Tetragonal NaAgSc2Te3Se from first principles

This crystal was derived from NaLiSc2Te4 (P4/mmm; itself a randomly generated crystal) by replacing Li by Ag, then replacing 25% of the Te by Se in an ordered pattern.

Structure relaxed by r2SCAN in our DFT code. Relaxed separately: PBE (VASP) and the machine-learned potential PET-MAD-S 1.6.

Computing times, on virtual CPUs of a shared Intel Xeon (Granite Rapids) server
Method | k-points | One run
r2SCAN (our DFT code) | 6×6×6 | 2.2 min on 1 CPU
r2SCAN (VASP) | 6×6×6 | not given
PBE (VASP) | 6×6×6 | not given
MS2 (VASP) | 6×6×6 | not given
PET-MAD-S 1.6 | n/a | under 1 s on 1 CPU
One run is the wall time to compute the 8-atom cell from scratch, at fixed geometry with those k-points, plus any analysis of its bands, orbitals and charges, which differs between methods.

A machine-learned potential finds that this structure, once disturbed, distorts and gains at least 8 meV per atom. The density of states is a broadened average over interpolated bands, and can be 20% or more from the value at the Fermi level itself.

The crystal is tetragonal (P4/mmm). Its primitive cell in JSON:
{"lattice_angstrom": [[5.8862, 0.0, 0.0], [0.0, 5.8862, 0.0], [0.0, 0.0, 5.8625]], "species": ["Ag", "Na", "Sc", "Sc", "Se", "Te", "Te", "Te"], "fractional": [[0.0, 0.0, 0.5], [0.5, 0.5, 0.5], [0.5, 0.0, 0.0], [0.0, 0.5, 0.0], [0.5, 0.5, 0.0], [0.0, 0.5, 0.5], [0.5, 0.0, 0.5], [0.0, 0.0, 0.0]]}

Property | r2SCAN | PBE | PET-MAD-S 1.6
Formation energy (eV/atom) | −1.080 | −0.892 | −1.098
Volume per atom (Å³) | 25.39 | 25.64 | 25.70
Bulk modulus (GPa) | n/a | n/a | 62
Density of states within 0.4 eV of E_F (states/eV per atom) | 0.26 | 0.30 | n/a

It has no band gap in r2SCAN, and the states at the Fermi level are mainly Sc d and Te p.

At 0 K, PET-MAD-S 1.6 finds it unstable, with imaginary vibration at the zone centre (down to 105i cm⁻¹).